Relaxed crystal structures

InGa3O6 (P63/mcm), relaxed in r2SCAN:
{"group": "P6_3/mcm", "cell": {"a": 5.004, "c": 10.615}, "sites": [["In", "2a", 0, 0, 0.25], ["Ga", "2b", 0, 0, 0], ["Ga", "4d", "1/3", "2/3", 0], ["O", "12k", 0.3248, 0, 0.1019]]}

InGa3O6 (Pna21), relaxed in r2SCAN:
{"group": "Pna2_1", "cell": {"a": 5.273, "b": 8.755, "c": 9.633}, "sites": [["Ga", "4a", 0.1499, 0.1525, 0.5807], ["In", "4a", 0.6433, 0.0327, 0.793], ["Ga", "4a", 0.8355, 0.1648, 0.301], ["Ga", "4a", 0.1463, 0.1528, 0.001], ["O", "4a", 1.0083, 0.3221, 0.4092], ["O", "4a", 0.5274, 0.4838, 0.433], ["O", "4a", 0.7048, 1.0031, 0.1911], ["O", "4a", 0.1637, 0.1628, 0.1918], ["O", "4a", 0.8268, 0.1831, 0.6564], ["O", "4a", 0.4687, 0.1808, 0.9377]]}

InGa3O6 (Pna21), relaxed in r2SCAN:
{"group": "Pna2_1", "cell": {"a": 5.175, "b": 8.9, "c": 9.555}, "sites": [["In", "4a", 0.1828, 0.145, 0.575], ["Ga", "4a", 0.6741, 0.0257, 0.7904], ["Ga", "4a", 0.8137, 0.166, 0.2905], ["Ga", "4a", 0.1758, 0.1568, -0.0145], ["O", "4a", 0.9719, 0.3186, 0.4068], ["O", "4a", 0.5143, 0.4964, 0.4124], ["O", "4a", 0.6394, 0.0139, 0.199], ["O", "4a", 0.1462, 0.1599, 0.1821], ["O", "4a", 0.8205, 0.1598, 0.6665], ["O", "4a", 0.5153, 0.1654, 0.9288]]}

InGa3O6 (C2/c), relaxed in r2SCAN:
{"group": "C2/c", "cell": {"a": 9.787, "b": 8.9, "c": 5.307, "beta": 100.72}, "sites": [["Ga", "4e", 0, 0.9084, 0.25], ["In", "4e", 0, 0.2803, 0.25], ["Ga", "8f", 0.3006, 0.0962, 0.1976], ["O", "8f", 0.1068, 0.0817, 0.1137], ["O", "8f", 0.3832, 0.2587, 0.3728], ["O", "8f", 0.3615, 0.071, 0.8919]]}

Ga2O3 (C2/c), relaxed in r2SCAN:
{"group": "C2/c", "cell": {"a": 9.494, "b": 8.691, "c": 5.141, "beta": 98.98}, "sites": [["Ga", "4e", 0, 0.9087, 0.25], ["Ga", "4e", 0, 0.2712, 0.25], ["Ga", "8f", 0.3085, 0.0961, 0.2021], ["O", "8f", 0.1096, 0.0863, 0.1191], ["O", "8f", 0.3901, 0.2551, 0.4006], ["O", "8f", 0.3674, 0.0851, 0.8755]]}

InGa3O6 (Pbca), relaxed in r2SCAN:
{"group": "Pbca", "cell": {"a": 19.434, "b": 8.927, "c": 5.432}, "sites": [["Ga", "8c", 0.3762, 0.6572, 0.8422], ["In", "8c", 0.3795, 0.4753, 0.3414], ["Ga", "8c", 0.2701, 0.345, 0.0254], ["Ga", "8c", 0.4735, 0.3416, 0.824], ["O", "8c", 0.1746, 0.3351, 0.0197], ["O", "8c", 0.3172, 0.5225, 0.0131], ["O", "8c", 0.304, 0.1966, 0.8351], ["O", "8c", 0.5696, 0.3289, 0.834], ["O", "8c", 0.4321, 0.5033, 0.6805], ["O", "8c", 0.4454, 0.1769, 0.6456]]}

InGa3O6 (P21/c), relaxed in r2SCAN:
{"group": "P2_1/a", "cell": {"a": 12.667, "b": 6.279, "c": 5.883, "beta": 102.92}, "sites": [["Ga", "4e", 0.8376, 0.8719, 0.7937], ["Ga", "4e", 0.8413, 0.3777, 0.79], ["In", "4e", 0.0917, 0.8736, 0.6904], ["Ga", "4e", 0.0951, 0.3763, 0.6876], ["O", "4e", 0.9147, 0.8562, 0.098], ["O", "4e", 0.9077, 0.3944, 0.0989], ["O", "4e", 0.9166, 0.8605, 0.5594], ["O", "4e", 0.9261, 0.3875, 0.5692], ["O", "4e", 0.2405, 0.8741, 0.2484], ["O", "4e", 0.2395, 0.3765, 0.2601]]}

InGa3O6 (P-3m1), relaxed in r2SCAN:
{"group": "P-3m1", "cell": {"a": 3.228, "c": 12.017}, "sites": [["In", "1a", 0, 0, 0], ["Ga", "1b", 0, 0, 0.5], ["Ga", "2d", "1/3", "2/3", 0.257], ["O", "2d", "1/3", "2/3", 0.0919], ["O", "2d", "1/3", "2/3", 0.4225], ["O", "2c", 0, 0, 0.2569]]}

InGa3O6 (C2/c), relaxed in r2SCAN:
{"group": "C2/c", "cell": {"a": 9.568, "b": 9.102, "c": 5.295, "beta": 98.99}, "sites": [["In", "4e", 0, 0.906, 0.25], ["Ga", "4e", 0, 0.2803, 0.25], ["Ga", "8f", 0.3135, 0.0916, 0.2055], ["O", "8f", 0.1164, 0.0974, 0.136], ["O", "8f", 0.3914, 0.2386, 0.4143], ["O", "8f", 0.3659, 0.0827, 0.8797]]}
